Relaxed structures from a DFT study of an O dangling bond (backed by one Al) near the interface of amorphous Al2O3 on monolayer WSe2

They can include metastable forms and reference structures, such as a clean host or a free molecule. Learned potentials proposed many of the starting structures, and made any amorphous part.

A periodic cell (Al64H7O100Se32W16, charge -1), relaxed in HSE06+D3(BJ):
219
Lattice="13.1978 0 0 0 11.4296 0 0 0 19.3007" pbc="T T T"
Se 3.853 6.156 1.538
Se 7.158 6.161 1.543
Se 2.2 9.023 1.545
Se 5.505 9.027 1.539
Se 8.807 9.036 1.544
Se 12.109 9.036 1.55
Se 0.559 0.461 1.555
Se 3.856 0.457 1.551
Se 7.161 0.458 1.56
Se 10.461 0.466 1.572
Se 2.205 3.31 1.564
Se 5.507 3.305 1.56
Se 8.805 3.303 1.577
Se 12.086 3.331 1.598
Se 0.549 6.156 1.562
Se 10.466 6.165 1.576
W 0.557 2.364 3.218
W 3.855 2.359 3.214
W 7.155 2.357 3.223
W 10.453 2.368 3.239
W 2.211 5.216 3.21
W 5.506 5.217 3.203
W 8.798 5.216 3.216
W 12.11 5.221 3.243
W 0.553 8.066 3.203
W 3.858 8.059 3.188
W 7.157 8.069 3.192
W 10.456 8.086 3.202
W 2.209 10.932 3.202
W 5.507 10.93 3.205
W 8.805 10.93 3.216
W 12.116 10.933 3.215
Se 2.214 9.015 4.839
Se 5.497 9.015 4.839
Se 7.152 0.448 4.868
Se 0.571 0.458 4.852
Se 3.858 0.452 4.863
Se 10.458 0.454 4.867
Se 2.211 3.317 4.872
Se 5.501 3.317 4.868
Se 8.796 3.32 4.886
Se 12.112 3.313 4.893
Se 0.569 6.169 4.876
Se 3.86 6.167 4.859
Se 7.149 6.174 4.857
Se 10.447 6.187 4.862
Se 8.8 9.015 4.852
Se 12.107 9.025 4.858
H 1.465 8.227 7.16
H 1.752 11.3 7.183
H 9.551 6.33 7.484
O 12.357 0.735 7.713
H 7.468 8.694 7.692
O 6.984 9.529 7.77
O 9.735 10.407 7.789
O 1.522 10.639 7.844
O 1.428 2.294 7.93
O 9.474 5.515 7.974
O 1.363 7.747 7.991
Al 10.656 0.529 8.126
O 6.909 6.222 8.139
O 4.263 7.661 8.09
O 9.137 1.273 8.277
O 12.027 6.175 8.344
O 12.193 9.12 8.338
O 6.662 0.607 8.371
O 4.311 2.07 8.426
O 11.719 3.406 8.393
O 7.074 3.488 8.38
Al 8.067 11.028 8.418
Al 13.001 2.31 8.487
O 4.404 4.903 8.489
Al 5.352 9.086 8.492
O 4.269 10.456 8.634
Al 13.04 10.713 8.635
Al 5.371 3.458 8.728
Al 12.9 7.531 8.743
Al 10.952 4.891 8.884
Al 7.957 5.053 8.858
Al 5.404 6.448 8.876
Al 5.097 0.568 9.041
Al 2.781 7.456 9.028
Al 2.638 2.144 9.104
Al 10.621 9.571 9.051
Al 8.249 2.431 9.19
Al 2.491 10.412 9.405
O 9.319 3.8 9.598
O 11.403 11.138 9.672
O 2.328 5.988 9.848
O 5.987 8.158 9.797
O 9.861 8.344 9.924
O 2.761 0.61 10.041
O 0.761 10.214 10.065
O 8.41 10.594 10.137
Al 3.642 4.751 10.19
O 2.923 8.794 10.207
O 13.186 1.855 10.251
O 2.456 3.339 10.413
O 5.175 3.606 10.511
O 0.106 7.538 10.499
O 4.939 6.099 10.631
O 7.759 1.788 10.725
O 7.595 5.132 10.669
O 10.671 5.631 10.678
O 5.16 0.74 10.785
Al 1.041 6.1 11.121
Al 8.573 9.076 11.14
Al 12.018 0.844 11.206
O 0.084 4.591 11.269
Al 9.239 4.553 11.292
Al 10.733 7.382 11.334
Al -0.001 9.35 11.434
Al 8.622 0.368 11.527
Al 0.93 2.934 11.52
Al 5.764 7.747 11.465
Al 6.02 4.835 11.599
Al 3.561 0.718 11.693
O 10.308 1.013 11.688
Al 6.237 1.787 11.735
O 11.502 8.971 11.838
O 9.096 7.566 11.967
Al 3.016 8.771 12
O 6.925 9.017 12.004
O 10.501 3.593 12.17
Al 11.754 4.846 12.188
O 12.697 10.967 12.28
O 3.627 10.454 12.397
O 2.059 6.309 12.477
O 9.117 10.19 12.501
O 1.931 1.107 12.564
O 6.606 3.373 12.619
O 6.442 6.464 12.626
O 4.408 7.911 12.615
O 1.341 8.95 12.556
O 7.152 0.463 12.702
O 12.619 1.964 12.676
O 11.625 6.578 12.732
O 4.368 1.965 12.815
O 4.534 4.882 13.012
O 1.839 3.56 13.063
O 8.743 5.226 13.056
Al 8.092 6.857 13.125
Al 10.609 2.027 13.239
Al 10.823 10.13 13.183
Al 0.392 0.628 13.509
O 8.785 2.318 13.608
Al 7.334 9.797 13.574
Al 2.677 5.204 13.7
O 12.306 4.419 13.823
Al 5.011 6.584 13.781
Al 2.801 2.067 13.903
Al 5.282 3.314 13.912
Al 8.121 3.905 14.012
Al 3.969 10.469 14.126
O 10.788 0.208 14.16
Al 7.734 1.111 14.333
O 7.919 8.128 14.333
Al 1.204 9.051 14.293
Al 0.547 3.646 14.402
Al 11.76 7.2 14.353
O 10.928 8.813 14.485
O 5.595 10.045 14.6
O 0.554 10.638 14.692
O 6.581 4.419 14.822
O 3.588 6.31 14.813
O 2.906 9.191 14.835
O 7.961 10.854 14.825
O 3.405 0.557 14.854
O 6.218 1.912 14.914
O 1.033 1.967 14.874
O 3.734 3.306 14.939
O 0.183 7.761 14.95
O 11.009 2.466 14.971
O 1.476 5.008 15.034
Al 11.299 4.172 15.27
O 5.835 7.114 15.409
O 9.249 4.245 15.542
O 11.082 6.001 15.541
Al 10.675 0.893 15.908
Al 7.541 7.763 16.042
O 8.665 1.4 16.05
O 12.872 3.727 16.212
Al 10.55 9.119 16.235
Al 4.422 6.55 16.317
Al 5.798 10.239 16.372
O 12.358 0.614 16.504
Al 6.639 4.785 16.522
Al 9.546 5.963 16.549
Al 0.289 10.693 16.512
Al 8.225 11.027 16.544
Al 3.307 0.626 16.618
O 9.458 7.774 16.611
Al 3.062 9.06 16.648
Al 0.358 1.94 16.737
Al 6.188 1.87 16.675
Al 3.704 3.599 16.691
Al 0.956 4.933 16.713
O 9.918 10.682 16.704
O 7.735 6.109 16.777
Al 0.193 7.924 16.778
O 7.184 9.299 16.846
Al 9.04 3.017 16.913
O 12.172 9.194 16.93
O 4.116 10.472 16.946
O 1.622 0.547 17.041
O 4.903 4.928 16.971
O 1.376 9.257 16.983
O 6.599 0.232 17.116
O 4.416 1.986 17.139
O 7.209 3.244 17.272
O 2.165 3.852 17.376
O 0.45 6.395 17.448
O 3.778 7.708 17.355
O 10.364 2.025 17.574
O 9.806 4.662 17.796
H 11.168 2.303 18.039
O 13.157 2.296 18.418
H 10.127 4.757 18.693
H 0.573 2.929 18.791

A periodic cell (Al64H8O100Se32W16), relaxed in r2SCAN+rVV10:
220
Lattice="13.1978 0 0 0 11.4296 0 0 0 19.3007" pbc="T T T"
Se 0.562 0.787 1.614
Se 3.848 0.8 1.574
Se 7.16 0.811 1.583
Se 10.456 0.816 1.613
Se 2.19 3.649 1.585
Se 5.503 3.647 1.586
Se 8.797 3.669 1.618
Se 0.531 6.508 1.593
Se 3.847 6.49 1.552
Se 7.159 6.502 1.571
Se 10.445 6.536 1.63
Se 2.191 9.366 1.565
Se 5.501 9.374 1.55
Se 8.808 9.38 1.575
Se 12.092 9.383 1.589
Se 12.08 3.692 1.657
W 2.201 5.557 3.242
W 5.498 5.56 3.239
W 0.546 8.416 3.245
W 3.853 8.399 3.209
W 7.144 8.416 3.222
W 2.216 11.266 3.249
W 5.501 11.276 3.235
W 0.558 2.708 3.276
W 3.845 2.702 3.252
W 7.149 2.706 3.268
W 10.438 2.716 3.291
W 8.793 5.571 3.277
W 12.093 5.584 3.296
W 10.447 8.438 3.268
W 8.795 11.277 3.257
W 12.108 11.276 3.271
Se 0.576 0.796 4.915
Se 3.86 0.795 4.917
Se 7.139 0.793 4.921
Se 10.445 0.795 4.934
Se 2.209 3.665 4.931
Se 5.491 3.662 4.921
Se 0.565 6.515 4.925
Se 3.85 6.509 4.897
Se 7.13 6.53 4.913
Se 10.438 6.543 4.945
Se 2.224 9.341 4.886
Se 5.483 9.359 4.88
Se 8.771 9.363 4.902
Se 12.109 9.375 4.93
Se 8.783 3.665 4.953
Se 12.103 3.664 4.956
H 1.486 8.114 7.126
H 1.755 11.198 7.139
H 9.581 6.269 7.44
O 12.375 0.62 7.679
H 7.483 8.528 7.726
O 7.001 9.373 7.783
O 9.739 10.295 7.758
O 1.519 10.552 7.818
O 1.437 2.23 7.904
O 9.492 5.456 7.945
Al 10.657 0.429 8.039
O 1.377 7.679 7.984
O 6.907 6.151 8.142
O 4.263 7.529 8.105
O 9.129 1.16 8.227
O 6.647 0.471 8.313
O 7.101 3.413 8.32
O 12.071 6.036 8.34
O 12.178 9.002 8.336
O 4.316 1.954 8.398
Al 13.005 2.198 8.449
O 11.694 3.266 8.352
Al 8.063 10.903 8.367
O 4.426 4.757 8.526
Al 5.358 8.958 8.486
O 4.255 10.322 8.607
Al 13.036 10.599 8.599
Al 5.405 3.317 8.7
Al 12.913 7.423 8.712
Al 10.957 4.772 8.837
Al 7.976 4.982 8.817
Al 5.399 6.328 8.89
Al 5.085 0.434 8.986
Al 2.773 7.353 9.032
Al 10.604 9.464 9.043
Al 2.643 2.03 9.073
Al 8.286 2.358 9.114
Al 2.485 10.298 9.377
O 9.344 3.722 9.542
O 11.387 11.049 9.641
O 2.329 5.869 9.84
O 5.968 8.039 9.827
O 9.795 8.222 9.878
O 2.734 0.499 10.019
O 0.759 10.105 10.033
O 8.386 10.494 10.105
O 13.186 1.744 10.22
Al 3.628 4.633 10.185
O 2.925 8.686 10.217
O 2.496 3.208 10.42
O 5.305 3.399 10.529
O 0.144 7.44 10.468
O 4.941 5.939 10.65
O 5.127 0.635 10.731
O 7.755 1.754 10.651
O 7.622 5.037 10.665
O 10.671 5.518 10.655
Al 11.979 0.732 11.142
Al 1.034 5.99 11.112
Al 8.549 8.97 11.119
Al 9.256 4.447 11.244
O 0.088 4.465 11.257
Al 10.72 7.266 11.281
Al 8.578 0.291 11.449
Al 0.01 9.218 11.382
Al 0.932 2.803 11.499
Al 5.774 7.669 11.502
Al 6.164 1.82 11.558
Al 6.046 4.758 11.59
Al 3.548 0.61 11.666
O 10.264 0.934 11.655
O 11.483 8.868 11.708
O 9.106 7.465 11.979
Al 3.019 8.667 12.008
O 6.923 8.935 12.031
O 10.468 3.48 12.159
Al 11.753 4.731 12.171
O 12.661 10.843 12.243
O 3.633 10.361 12.407
O 1.901 1.013 12.546
O 2.056 6.223 12.473
O 9.098 10.098 12.489
O 7.083 0.438 12.566
O 12.585 1.856 12.64
O 6.47 6.364 12.647
O 4.412 7.801 12.645
O 1.336 8.874 12.554
O 6.63 3.299 12.651
O 11.703 6.485 12.653
O 4.343 1.894 12.799
O 4.543 4.778 13.029
O 1.828 3.47 13.059
O 8.777 5.113 13.129
Al 10.857 10.012 13.072
Al 10.62 1.93 13.221
Al 8.132 6.753 13.167
Al 0.346 0.514 13.473
Al 7.399 9.663 13.612
Al 2.671 5.126 13.707
O 8.763 2.209 13.78
O 12.253 4.298 13.826
Al 5.037 6.481 13.816
Al 2.773 1.971 13.894
Al 5.232 3.225 13.921
Al 7.985 3.777 13.903
O 10.842 0.091 14.054
Al 3.986 10.389 14.136
Al 7.542 1.009 14.15
Al 11.847 7.082 14.286
Al 1.216 8.987 14.293
Al 0.521 3.57 14.368
O 7.93 8.042 14.36
O 11.011 8.702 14.377
O 5.616 9.969 14.63
O 0.529 10.565 14.711
O 3.601 6.209 14.839
O 7.967 10.88 14.8
O 3.371 0.471 14.868
O 6.176 1.823 14.937
O 0.98 1.881 14.854
O 6.588 4.327 14.867
O 0.252 7.659 14.948
O 2.916 9.115 14.85
O 11.023 2.334 14.979
O 3.699 3.214 14.956
O 1.446 4.929 15.031
Al 11.25 4.076 15.322
O 11.138 5.961 15.471
O 5.883 6.972 15.465
Al 10.682 0.668 15.738
O 9.446 4.19 15.92
Al 7.606 7.653 16.101
Al 10.607 8.963 16.122
O 12.843 3.632 16.243
O 8.999 1.22 16.414
Al 4.434 6.45 16.353
Al 5.808 10.162 16.41
O 12.288 0.545 16.547
O 9.456 7.722 16.535
O 9.972 10.495 16.546
Al 0.238 10.596 16.541
Al 3.259 0.54 16.642
Al 6.665 4.718 16.572
Al 8.28 10.928 16.553
Al 6.125 1.783 16.712
Al 0.328 1.876 16.651
Al 3.665 3.502 16.716
Al 0.93 4.84 16.707
Al 9.701 5.949 16.671
Al 3.07 8.98 16.669
Al 0.228 7.828 16.773
O 7.225 9.233 16.835
O 7.814 5.995 16.891
O 12.195 9.093 16.887
Al 9.012 2.84 17.026
O 4.89 4.814 17
O 1.385 9.193 17.011
O 4.111 10.405 16.971
O 6.637 0.169 17.091
O 1.554 0.522 17.077
O 4.373 1.892 17.166
O 7.197 3.123 17.269
O 2.071 3.657 17.35
O 3.779 7.621 17.372
O 0.414 6.289 17.472
O 10.556 5.48 18.137
O 10.287 2.875 18.223
H 11.462 5.81 18.199
O 12.865 2.199 18.398
H 11.867 2.395 18.362
H 10.48 3.835 18.391
H 0.081 2.902 18.918

A periodic cell (Al128H15O200Se64W32, charge +1), relaxed in HSE06+D3(BJ):
439
Lattice="13.1978 11.4296 0 -13.1978 11.4296 0 0 0 19.3007" pbc="T T T"
Se 0.558 0.51 1.646
Se 2.194 3.359 1.642
Se -6.034 6.206 1.649
Se 3.845 6.197 1.614
Se 7.148 6.202 1.618
Se -7.691 9.073 1.626
Se -4.392 9.076 1.65
Se 2.193 9.067 1.625
Se 5.5 9.079 1.613
Se 8.796 9.093 1.611
Se -9.343 11.933 1.633
Se 3.859 11.938 1.633
Se 7.158 11.951 1.647
Se -7.696 14.774 1.647
Se 0.556 17.633 1.621
Se 3.863 17.628 1.618
Se -1.094 20.523 1.613
Se 2.203 20.5 1.616
Se -1.12 3.406 1.724
Se -2.75 6.233 1.702
Se 0.531 6.209 1.656
Se -1.105 9.077 1.651
Se -6.043 11.931 1.653
Se -2.749 11.933 1.667
Se 0.554 11.919 1.65
Se 10.451 11.963 1.658
Se -4.419 14.768 1.671
Se -1.109 14.783 1.675
Se 2.218 14.785 1.653
Se 5.515 14.784 1.657
Se 8.795 14.804 1.686
Se -2.75 17.637 1.662
W -2.759 2.423 3.336
W 0.559 2.416 3.314
W -4.403 5.272 3.337
W 2.203 5.263 3.29
W 5.498 5.263 3.281
W -9.346 8.103 3.264
W -6.051 8.118 3.29
W -2.749 8.139 3.322
W 0.55 8.117 3.294
W 3.855 8.103 3.26
W 7.152 8.116 3.26
W -10.989 10.975 3.278
W -7.701 10.976 3.292
W -4.405 10.975 3.313
W -1.087 10.977 3.31
W 2.215 10.975 3.282
W 5.505 10.978 3.284
W 8.798 10.978 3.293
W 12.108 10.982 3.29
W -9.355 13.835 3.296
W -6.054 13.829 3.32
W -2.757 13.844 3.319
W 0.565 13.836 3.3
W 3.857 13.834 3.304
W 7.154 13.839 3.327
W -4.416 16.685 3.296
W -1.082 16.694 3.296
W 2.208 16.696 3.283
W 5.501 16.695 3.299
W 0.544 19.542 3.263
W -2.749 19.573 3.262
W -1.098 5.29 3.353
Se 0.569 0.498 4.926
Se 3.856 6.214 4.933
Se 7.142 6.225 4.932
Se -7.721 9.061 4.927
Se 2.225 9.058 4.916
Se 5.494 9.057 4.91
Se 8.795 9.055 4.917
Se -9.35 11.928 4.945
Se 0.58 11.934 4.93
Se 3.86 11.924 4.947
Se 10.452 11.926 4.948
Se 0.558 17.646 4.936
Se 3.847 17.645 4.94
Se -2.747 17.666 4.915
Se -1.097 20.498 4.922
Se 2.203 20.482 4.905
Se -1.089 3.364 4.987
Se 2.209 3.369 4.96
Se -6.064 6.229 4.962
Se -2.753 6.246 4.984
Se 0.576 6.222 4.968
Se -4.417 9.066 4.954
Se -1.083 9.08 4.961
Se -6.06 11.921 4.962
Se -2.746 11.936 4.954
Se 7.151 11.916 4.953
Se -7.711 14.796 4.953
Se -4.408 14.797 4.974
Se -1.086 14.796 4.956
Se 2.21 14.8 4.953
Se 5.494 14.794 4.966
Se 8.792 14.796 4.997
H 1.46 8.145 7.124
H -11.46 11.166 7.12
H 1.733 11.165 7.119
H 1.465 19.581 7.147
H -3.649 6.297 7.47
H -3.637 17.715 7.455
H -5.733 8.578 7.746
H 7.452 8.562 7.734
O -0.841 12.082 7.689
O 12.352 12.077 7.692
O -6.219 9.412 7.815
O 6.973 9.401 7.801
O -3.479 10.314 7.773
O 9.715 10.301 7.767
O -11.695 10.549 7.82
O 1.498 10.552 7.822
O 1.41 2.249 7.913
O 1.415 13.678 7.914
O -3.733 5.483 7.963
O 1.344 7.689 7.968
Al -2.556 11.868 8.032
Al 10.639 11.856 8.04
O -3.728 16.91 7.961
O 1.355 19.106 7.981
O 4.235 7.542 8.09
O 4.245 18.973 8.104
O -6.313 6.169 8.165
O 6.886 6.175 8.155
O -4.069 12.62 8.213
O 9.126 12.604 8.23
O -1.17 6.095 8.344
O -6.553 11.942 8.339
O 6.641 11.928 8.326
O -6.099 14.87 8.315
O 7.091 14.86 8.32
O -1.024 20.462 8.337
O -1.498 3.325 8.364
O -1.039 9.048 8.356
Al -5.145 10.937 8.384
Al 8.048 10.925 8.382
O -8.893 13.405 8.383
O 4.308 13.403 8.389
O -1.498 14.749 8.364
O -1.168 17.517 8.356
Al -0.216 2.23 8.458
O 4.413 4.764 8.513
Al -7.866 8.973 8.491
Al 5.323 8.972 8.477
Al -0.21 13.661 8.457
O 4.412 16.197 8.519
O -8.952 10.346 8.603
O 4.239 10.345 8.599
Al -0.178 10.636 8.611
Al -0.173 22.058 8.609
Al -0.31 7.465 8.711
Al -7.797 14.761 8.688
Al 5.397 14.763 8.699
Al -0.3 18.881 8.725
Al -2.257 4.813 8.839
Al -5.244 4.998 8.828
Al -2.257 16.235 8.848
Al -5.242 16.438 8.827
Al 5.373 6.345 8.886
Al 5.379 17.775 8.903
Al 2.743 7.378 9.013
Al 10.601 9.483 9.04
Al -8.128 11.888 8.981
Al 5.073 11.883 8.979
Al 2.755 18.806 9.028
Al -2.61 9.506 9.068
Al -10.565 13.485 9.059
Al 2.637 13.483 9.06
Al -4.91 13.817 9.101
Al 8.278 13.806 9.11
Al -10.725 10.325 9.372
Al 2.469 10.325 9.37
O -3.87 3.744 9.546
O -1.828 11.093 9.649
O 11.374 11.062 9.644
O -3.86 15.179 9.557
O 2.305 5.895 9.819
O -7.272 8.056 9.835
O 5.913 8.056 9.82
O 2.309 17.327 9.836
O -3.401 8.254 9.897
O -3.37 19.681 9.908
O 0.746 10.154 10.043
O -10.468 11.956 10.004
O 2.731 11.955 10.007
O 0.751 21.562 10.036
O -4.782 10.523 10.114
O 8.393 10.508 10.114
O -0.034 1.77 10.223
Al 3.6 4.664 10.157
O 2.896 8.711 10.196
O -0.028 13.212 10.229
Al 3.607 16.091 10.163
O 2.91 20.146 10.204
O 2.488 3.235 10.403
O 2.486 14.665 10.4
O 0.131 7.474 10.462
O -7.872 14.827 10.509
O 5.309 14.833 10.52
O 0.122 18.89 10.483
O 4.916 5.933 10.632
O -5.422 13.206 10.639
O 7.752 13.196 10.644
O 4.913 17.364 10.643
O -5.589 5.058 10.667
O -2.541 5.548 10.661
O -8.082 12.097 10.722
O 5.121 12.079 10.721
O -5.586 16.494 10.66
O -2.528 16.963 10.681
Al 1.012 6.014 11.093
Al -4.621 9.008 11.139
Al 8.577 8.996 11.127
Al -1.227 12.201 11.149
Al 11.968 12.184 11.147
Al 1.03 17.446 11.118
Al -3.954 4.48 11.238
O 0.071 4.491 11.245
Al -2.477 7.298 11.286
Al -3.957 15.907 11.256
O 0.083 15.922 11.268
Al -2.463 18.716 11.306
Al -0.001 9.245 11.373
Al 8.575 11.747 11.441
Al -4.611 11.755 11.441
Al 0.008 20.682 11.39
Al 0.917 2.829 11.482
Al -7.41 7.73 11.513
Al 5.76 7.702 11.491
Al -7.027 13.289 11.502
Al 6.154 13.276 11.53
Al 0.935 14.268 11.474
Al -9.659 12.082 11.648
Al 3.548 12.058 11.646
Al -7.164 16.198 11.565
Al 6.028 16.21 11.573
O -1.719 8.904 11.711
O -2.934 12.394 11.683
O 10.255 12.385 11.657
O -1.7 20.307 11.767
O -4.082 7.502 11.993
Al 2.998 8.691 11.984
O 6.94 8.935 12.018
O -6.252 8.982 12.024
O -4.08 18.924 11.986
Al 3.023 20.146 11.991
O -2.75 3.512 12.156
Al -1.461 4.759 12.159
O -0.557 10.876 12.246
O -2.755 14.939 12.205
Al -1.456 16.175 12.172
O -0.535 22.302 12.232
O 2.037 6.244 12.446
O -9.571 10.403 12.385
O 3.627 10.378 12.377
O 1.325 8.909 12.542
O -4.09 10.145 12.509
O 9.095 10.117 12.502
O -6.12 11.884 12.524
O 7.08 11.875 12.548
O -11.316 12.48 12.519
O 1.906 12.458 12.534
O 2.06 17.652 12.47
O 1.344 20.323 12.544
O -0.634 1.879 12.637
O -6.734 6.41 12.626
O 6.437 6.39 12.617
O -1.489 6.515 12.642
O -8.789 7.842 12.627
O 4.393 7.827 12.617
O -0.614 13.316 12.648
O -6.568 14.735 12.627
O 6.626 14.746 12.628
O -1.513 17.915 12.686
O -8.888 13.359 12.776
O 4.347 13.351 12.77
O 1.801 3.497 13.036
O 4.521 4.795 12.99
O 1.851 14.908 13.03
O 4.558 16.234 13.019
O -4.44 5.151 13.116
Al 10.848 10.02 13.095
Al -2.32 10.068 13.075
O -4.462 16.586 13.088
Al -5.108 18.22 13.122
Al -5.077 6.793 13.16
Al -2.585 13.371 13.248
Al 10.613 13.39 13.207
Al 0.353 11.973 13.45
Al 0.338 0.544 13.454
Al -5.763 9.731 13.6
Al 7.406 9.7 13.585
Al 2.633 5.142 13.674
Al 2.7 16.571 13.691
O -0.963 4.32 13.808
Al 4.998 6.477 13.765
O -4.455 13.657 13.833
O 8.753 13.661 13.766
O -0.92 15.739 13.824
Al 5.039 17.946 13.793
Al -10.447 13.432 13.862
Al 2.799 13.423 13.851
Al -7.994 14.678 13.866
Al 5.242 14.681 13.898
Al 7.975 15.227 13.856
Al -5.201 15.251 13.909
Al -9.208 10.431 14.109
Al 3.989 10.408 14.098
O 10.843 11.53 14.051
O -2.338 11.571 14.084
Al -5.724 12.489 14.091
Al 7.532 12.466 14.121
Al 0.497 3.585 14.345
Al -1.358 7.123 14.267
O -5.258 8.103 14.34
O 7.912 8.055 14.35
Al 1.202 9.031 14.278
Al 0.558 15.013 14.321
Al -1.353 18.537 14.299
Al 1.223 20.449 14.28
O -2.178 8.748 14.363
O -2.217 20.129 14.406
O -7.567 10.044 14.59
O 5.617 9.988 14.589
O 0.507 10.605 14.697
O 0.528 22.023 14.684
O 0.97 1.907 14.831
O 3.561 6.244 14.782
O -10.27 9.15 14.818
O 2.902 9.165 14.827
O 7.951 10.913 14.789
O -5.23 10.986 14.805
O -9.843 11.934 14.833
O 3.402 11.934 14.816
O 0.981 13.337 14.832
O -6.657 15.793 14.793
O 6.6 15.776 14.836
O 3.619 17.653 14.83
O 3.672 3.247 14.915
O 0.243 7.701 14.928
O -7.07 13.288 14.896
O 6.177 13.28 14.914
O 3.706 14.673 14.93
O 0.243 19.127 14.932
O -2.192 2.358 14.959
O 1.423 4.944 15.009
O -2.171 13.79 15.019
O 1.462 16.36 15.002
Al -1.964 4.104 15.298
Al -1.894 15.512 15.294
O -2.067 5.998 15.439
O 5.849 6.947 15.448
O -7.302 7.026 15.419
O -2.05 17.377 15.503
Al 10.686 12.122 15.72
O -3.841 15.662 15.685
Al -2.501 12.134 15.782
O -3.738 4.225 15.919
Al -5.58 7.716 16.075
Al 7.553 7.685 16.068
Al -2.589 9.008 16.099
Al -2.592 20.399 16.147
O -0.381 3.65 16.22
Al 4.359 6.49 16.303
O -0.323 15.075 16.276
Al 4.472 17.923 16.329
Al -7.372 10.233 16.363
Al 5.82 10.208 16.359
O 9.024 12.67 16.417
O -3.735 7.771 16.514
O -3.232 10.541 16.513
O 9.959 10.499 16.542
Al 0.248 10.619 16.527
Al 8.286 10.971 16.532
O 12.289 12.002 16.52
Al -6.652 16.237 16.468
Al 6.714 16.178 16.53
Al -3.608 17.358 16.459
Al 0.246 22.065 16.508
Al 0.327 1.908 16.631
Al -3.49 5.995 16.645
Al -10.107 9.018 16.632
Al 3.063 9.039 16.64
Al -4.911 11.012 16.559
Al -9.957 11.996 16.599
O -0.903 12.016 16.632
Al 3.293 12.007 16.579
O -4.091 12.737 16.625
Al 0.335 13.298 16.592
O -3.732 19.122 16.562
Al 3.604 3.528 16.667
Al 0.892 4.861 16.679
Al 0.221 7.862 16.747
Al -7.135 13.266 16.66
Al 6.147 13.25 16.684
Al 3.735 15.001 16.681
Al 0.967 16.334 16.678
O -5.37 6.05 16.842
O -5.963 9.306 16.805
O 7.209 9.254 16.809
O -5.421 17.437 16.8
Al 0.246 19.307 16.757
O -1.002 9.137 16.867
O 4.129 10.446 16.925
O -9.074 10.451 16.923
Al -4.308 14.421 16.896
O -0.995 20.553 16.886
O 4.804 4.858 16.953
O 1.379 9.221 16.991
O -11.651 11.978 17.045
O 1.592 11.951 16.979
Al 9.041 14.297 17.01
O 4.956 16.294 16.967
O 1.402 20.667 16.963
O 6.646 11.632 17.064
O -6.559 11.68 17.057
O -8.868 13.36 17.13
O 4.39 13.367 17.129
O -6.085 14.639 17.164
O 7.223 14.582 17.236
O 2.02 3.663 17.315
O 3.756 7.67 17.328
O 3.814 19.101 17.333
O 0.407 6.322 17.436
O 2.207 15.305 17.396
O 0.474 17.779 17.431
O -2.957 16.449 18.009
O -2.646 5.538 18.114
O -3.165 15.035 18.147
O -2.904 2.918 18.223
H -1.743 5.861 18.174
O -0.318 2.195 18.386
H -1.302 2.412 18.372
H -2.72 3.875 18.379
O 0.466 13.787 18.418
H 1.248 14.409 18.395
H -0.277 14.244 18.84
H 0.124 2.847 18.939
H -2.939 16.799 18.928
